Relaxed structures from a DFT study of the aqueous oxidation of the Ge-Ge bond of GeH(SiH3)2-GeH3 (a cluster model of SiGe) by HO2⁻; 3 further explicit waters

They can include metastable forms and fragments. Learned potentials proposed many of the starting structures.

The reactants' complex (2 Ge, 17 H, 5 O and 2 Si atoms, charge -1, singlet), relaxed in B3LYP-D4 in a continuum of water:
26
pbc="F F F"
Si -2.691 -2.952 -1.417
Ge -1.151 -1.14 -1.153
Si 0.912 -1.99 -0.299
Ge -2.183 0.574 0.246
O 1.379 1.772 0.63
O 0.81 3.069 0.998
O 0.9 0.295 2.748
O 3.969 2.113 0.97
O 1.338 1.79 -2
H -2.123 -4.018 -2.285
H -3.002 -3.548 -0.091
H -3.963 -2.479 -2.025
H -0.895 -0.527 -2.552
H 1.962 -0.946 -0.21
H 0.694 -2.576 1.049
H 1.401 -3.071 -1.198
H -1.97 0.276 1.744
H -3.704 0.613 -0.018
H -1.619 1.975 -0.067
H -0.14 2.934 0.837
H -0.02 0.008 2.658
H 1.072 0.848 1.922
H 4.127 1.997 1.918
H 2.974 1.99 0.859
H 1.331 1.759 -0.992
H 0.592 1.236 -2.271

The products' complex (2 Ge, 17 H, 5 O and 2 Si atoms, charge -1, singlet), relaxed in B3LYP-D4 in a continuum of water:
26
pbc="F F F"
Si -0.205 -2.452 -2.017
Ge 0.021 -1.87 0.304
Si 2.329 -1.697 0.956
Ge 1.386 2.655 0.593
O 0.567 1.575 -0.604
O -0.78 -0.294 0.565
O -3.006 0.159 -0.69
O -0.774 0.634 3.01
O -1.729 2.33 -1.939
H 0.422 -3.768 -2.32
H 0.452 -1.421 -2.865
H -1.64 -2.52 -2.41
H -0.674 -2.954 1.18
H 2.992 -3.03 0.92
H 3.067 -0.793 0.036
H 2.453 -1.155 2.336
H 0.319 3.279 1.516
H 2.389 1.82 1.411
H 2.095 3.723 -0.254
H 0.05 0.825 -0.134
H -2.145 -0.072 -0.193
H -3.154 -0.583 -1.295
H -0.769 0.27 2.065
H -0.537 1.568 2.912
H -2.277 1.598 -1.576
H -0.855 2.172 -1.508

An intermediate (2 Ge, 17 H, 5 O and 2 Si atoms, charge -1, singlet), relaxed in B3LYP-D4 in a continuum of water:
26
pbc="F F F"
Si -2.173 -2.658 -0.974
Ge -2.155 -0.389 -0.114
Si -0.972 0.472 -2.05
Ge 1.73 -1.967 0.978
O 1.938 0.171 2.622
O 2.235 -0.199 1.252
O 0.217 3.405 0.595
O -0.424 1.333 2.304
O 2.242 1.91 -0.479
H -2.733 -2.878 -2.348
H -0.799 -3.25 -1.034
H -2.948 -3.606 -0.108
H -3.601 -0.028 -0.698
H 0.477 0.089 -2.032
H -1.436 0.071 -3.42
H -0.955 1.971 -2.093
H 2.682 -2.814 1.834
H 1.956 -2.109 -0.53
H 0.269 -2.07 1.42
H 0.95 2.912 0.146
H -0.477 3.48 -0.078
H 1.036 0.609 2.527
H -0.982 0.748 1.734
H -0.246 2.117 1.727
H 1.928 1.544 -1.321
H 2.239 1.138 0.138
